Relaxed structures: BaBi2O6

In BaBi2O6, one O atom in 18 was replaced by P, S or Se. All runs used one cell of 27 atoms, in which the atoms and the lattice relaxed.

BaBi2O6 (P-31m), relaxed in r2SCAN+D3(BJ)-ATM:
{"group": "P-31m", "cell": {"a": 5.598, "c": 5.741}, "sites": [["Ba", "1a", 0, 0, 0], ["Bi", "2d", "1/3", "2/3", 0.5], ["O", "6k", 0, 0.3807, 0.2937]]}

P substituting for O in BaBi2O6 (P-31m), 1 in 18, relaxed in r2SCAN:
27
Lattice="2.4579 -5.0157 -5.5372 -6.2802 0 -6.1965 2.4579 5.0157 -5.5372" pbc="T T T"
O -3.039 -3.017 -13.334
O -3.039 3.017 -13.334
O 2.127 0 -13.005
Ba 4.168 0 -11.464
Ba -0.412 0 -11.379
O -1.764 -1.677 -9.824
O -1.764 1.677 -9.824
O 1.343 -3.029 -9.722
O -4.301 0 -9.696
O 1.777 0 -9.717
O 1.343 3.029 -9.722
Bi -3.642 -1.846 -8.896
Bi -3.642 1.846 -8.896
Bi -0.658 -3.279 -8.776
Bi -0.658 3.279 -8.776
Bi 2.217 -1.658 -8.417
Bi 2.217 1.658 -8.417
O -2.554 -3.112 -7.655
O -2.554 3.112 -7.655
O 0.341 -1.996 -7.44
O 0.341 1.996 -7.44
O 2.523 0 -7.114
O -2.724 0 -6.356
Ba 0.075 0 -5.589
P -3.824 0 -5.316
O 1.641 -3.205 -3.917
O 1.641 3.205 -3.917

P substituting for O in BaBi2O6 (P-31m), 1 in 18, relaxed in PBEsol:
27
Lattice="2.4371 -5.0008 -5.4911 -6.2942 0 -6.1748 2.4371 5.0008 -5.4911" pbc="T T T"
O -3.085 -3.029 -13.243
O -3.085 3.029 -13.243
O 2.075 0 -12.87
Ba 4.125 0 -11.376
Ba -0.418 0 -11.29
O -1.778 -1.67 -9.781
O -1.778 1.67 -9.781
O 1.313 -3.037 -9.659
O -4.326 0 -9.688
O 1.754 0 -9.666
O 1.313 3.037 -9.659
Bi -3.665 -1.839 -8.857
Bi -3.665 1.839 -8.857
Bi -0.687 -3.272 -8.709
Bi -0.687 3.272 -8.709
Bi 2.187 -1.657 -8.35
Bi 2.187 1.657 -8.35
O -2.589 -3.105 -7.592
O -2.589 3.105 -7.592
O 0.31 -1.984 -7.366
O 0.31 1.984 -7.366
O 2.475 0 -7.035
O -2.748 0 -6.339
Ba 0.049 0 -5.549
P -3.851 0 -5.292
O 1.635 -3.207 -3.902
O 1.635 3.207 -3.902

P substituting for O in BaBi2O6 (P-31m), 1 in 18, relaxed in r2SCAN+D3(BJ)-ATM:
27
Lattice="2.4779 -5.0092 -5.4829 -6.2339 0 -6.0925 2.4779 5.0092 -5.4829" pbc="T T T"
O -2.951 -3.02 -13.127
O -2.951 3.02 -13.127
O 2.179 0 -12.88
Ba -0.366 0 -11.253
Ba 4.204 0 -11.341
O -1.72 -1.658 -9.703
O -1.72 1.658 -9.703
O 1.383 -3.021 -9.624
O -4.266 0 -9.569
O 1.817 0 -9.605
O 1.383 3.021 -9.624
Bi -3.585 -1.827 -8.754
Bi -3.585 1.827 -8.754
Bi -0.614 -3.272 -8.692
Bi -0.614 3.272 -8.692
Bi 2.261 -1.657 -8.311
Bi 2.261 1.657 -8.311
O -2.487 -3.099 -7.539
O -2.487 3.099 -7.539
O 0.388 -2.005 -7.341
O 0.388 2.005 -7.341
O 2.573 0 -7.007
O -2.735 0 -6.343
Ba 0.082 0 -5.534
P -3.813 0 -5.274
O 1.657 -3.197 -3.868
O 1.657 3.197 -3.868

S substituting for O in BaBi2O6 (P-31m), 1 in 18, relaxed in r2SCAN:
27
Lattice="2.638 -4.9274 -5.7467 -5.7957 0 -6.0022 2.638 4.9274 -5.7467" pbc="T T T"
O -2.207 -3.078 -13.4
O 2.824 0 -13.366
O -2.207 3.078 -13.4
Ba -0.2 0 -11.669
Ba 4.754 0 -11.626
O -3.816 0 -9.989
O -1.277 -1.717 -9.918
O -1.277 1.717 -9.918
O 1.573 -2.959 -9.844
O 2.036 0 -9.829
O 1.573 2.959 -9.844
Bi -0.26 -3.196 -8.793
Bi -3.078 -1.6 -8.811
Bi -3.078 1.6 -8.811
Bi -0.26 3.196 -8.793
Bi 2.6 -1.632 -8.575
Bi 2.6 1.632 -8.575
O -2.022 -3.007 -7.635
O -2.368 0 -7.647
O -2.022 3.007 -7.635
O 0.8 -1.933 -7.471
O 0.8 1.933 -7.471
O 3.184 0 -7.345
Ba -0.162 0 -5.797
S -3.447 0 -4.824
O 1.729 -3.06 -3.975
O 1.729 3.06 -3.975

S substituting for O in BaBi2O6 (P-31m), 1 in 18, relaxed in PBEsol:
27
Lattice="2.6359 -4.926 -5.6879 -5.7949 0 -5.9426 2.6359 4.926 -5.6879" pbc="T T T"
O -2.216 -3.084 -13.246
O 2.822 0 -13.196
O -2.216 3.084 -13.246
Ba -0.192 0 -11.544
Ba 4.766 0 -11.505
O -3.824 0 -9.909
O 1.573 -2.968 -9.763
O -1.278 -1.714 -9.838
O 2.029 0 -9.755
O -1.278 1.714 -9.838
O 1.573 2.968 -9.763
Bi -0.262 -3.199 -8.702
Bi -3.081 -1.602 -8.724
Bi -3.081 1.602 -8.724
Bi -0.262 3.199 -8.702
Bi 2.595 -1.63 -8.489
Bi 2.595 1.63 -8.489
O -2.031 -3.017 -7.541
O -2.376 0 -7.54
O -2.031 3.017 -7.541
O 0.79 -1.921 -7.378
O 0.79 1.921 -7.378
O 3.187 0 -7.251
Ba -0.161 0 -5.732
S -3.416 0 -4.809
O 1.73 -3.067 -3.956
O 1.73 3.067 -3.956

S substituting for O in BaBi2O6 (P-31m), 1 in 18, relaxed in r2SCAN+D3(BJ)-ATM:
27
Lattice="2.6352 -4.9202 -5.7077 -5.7808 0 -5.9575 2.6352 4.9202 -5.7077" pbc="T T T"
O -2.194 -3.077 -13.294
O 2.813 0 -13.27
O -2.194 3.077 -13.294
Ba -0.178 0 -11.588
Ba 4.742 0 -11.548
O -1.272 -1.715 -9.86
O -3.812 0 -9.921
O -1.272 1.715 -9.86
O 1.575 -2.952 -9.784
O 2.033 0 -9.76
O 1.575 2.952 -9.784
Bi -0.257 -3.191 -8.739
Bi -3.067 -1.597 -8.749
Bi -3.067 1.597 -8.749
Bi -0.257 3.191 -8.739
Bi 2.599 -1.63 -8.508
Bi 2.599 1.63 -8.508
O -2.012 -2.998 -7.575
O -2.347 0 -7.593
O -2.012 2.998 -7.575
O 0.801 -1.936 -7.409
O 0.801 1.936 -7.409
O 3.183 0 -7.279
Ba -0.16 0 -5.759
S -3.44 0 -4.805
O 1.726 -3.058 -3.95
O 1.726 3.058 -3.95

Se substituting for O in BaBi2O6 (P-31m), 1 in 18, relaxed in r2SCAN:
27
Lattice="2.5957 -4.9379 -5.7492 -5.8628 0 -6.081 2.5957 4.9379 -5.7492" pbc="T T T"
O -2.353 -3.086 -13.483
O -2.353 3.086 -13.483
O 2.666 0 -13.401
Ba -0.274 0 -11.718
Ba 4.577 0 -11.652
O -3.896 0 -10.057
O -1.348 -1.693 -9.953
O -1.348 1.693 -9.953
O 1.52 -2.958 -9.865
O 1.998 0 -9.859
O 1.52 2.958 -9.865
Bi -3.164 -1.603 -8.872
Bi -3.164 1.603 -8.872
Bi -0.338 -3.188 -8.831
Bi -0.338 3.188 -8.831
Bi 2.536 -1.637 -8.59
Bi 2.536 1.637 -8.59
O -2.118 -3.004 -7.687
O -2.476 0 -7.699
O -2.118 3.004 -7.687
O 0.721 -1.947 -7.498
O 0.721 1.947 -7.498
O 3.072 0 -7.341
Ba -0.099 0 -5.795
Se -3.461 0 -5.011
O 1.722 -3.066 -3.969
O 1.722 3.066 -3.969

Se substituting for O in BaBi2O6 (P-31m), 1 in 18, relaxed in PBEsol:
27
Lattice="2.5429 -4.9405 -5.6673 -5.917 0 -6.0727 2.5429 4.9405 -5.6673" pbc="T T T"
O -2.513 -3.094 -13.358
O -2.513 3.094 -13.358
O 2.522 0 -13.195
Ba -0.267 0 -11.55
Ba 4.488 0 -11.501
O -3.969 0 -10.005
O -1.422 -1.681 -9.87
O -1.422 1.681 -9.87
O 1.446 -2.965 -9.782
O 1.938 0 -9.791
O 1.446 2.965 -9.782
Bi -3.253 -1.61 -8.807
Bi -3.253 1.61 -8.807
Bi -0.424 -3.201 -8.748
Bi -0.424 3.201 -8.748
Bi 2.446 -1.638 -8.491
Bi 2.446 1.638 -8.491
O -2.224 -3.025 -7.615
O -2.62 0 -7.581
O -2.224 3.025 -7.615
O 0.618 -1.945 -7.408
O 0.618 1.945 -7.408
O 2.921 0 -7.216
Ba -0.06 0 -5.704
Se -3.425 0 -5.06
O 1.704 -3.076 -3.935
O 1.704 3.076 -3.935

Se substituting for O in BaBi2O6 (P-31m), 1 in 18, relaxed in r2SCAN+D3(BJ)-ATM:
27
Lattice="2.5993 -4.93 -5.7111 -5.8415 0 -6.0274 2.5993 4.93 -5.7111" pbc="T T T"
O -2.321 -3.087 -13.369
O -2.321 3.087 -13.369
O 2.67 0 -13.303
Ba -0.241 0 -11.634
Ba 4.579 0 -11.575
O -3.884 0 -9.983
O -1.334 -1.69 -9.892
O -1.334 1.69 -9.892
O 1.531 -2.951 -9.802
O 2.001 0 -9.787
O 1.531 2.951 -9.802
Bi -0.325 -3.183 -8.772
Bi -3.143 -1.599 -8.806
Bi -3.143 1.599 -8.806
Bi -0.325 3.183 -8.772
Bi 2.546 -1.635 -8.522
Bi 2.546 1.635 -8.522
O -2.096 -2.992 -7.62
O -2.438 0 -7.642
O -2.096 2.992 -7.62
O 0.735 -1.951 -7.433
O 0.735 1.951 -7.433
O 3.087 0 -7.276
Ba -0.106 0 -5.761
Se -3.453 0 -4.984
O 1.723 -3.065 -3.945
O 1.723 3.065 -3.945
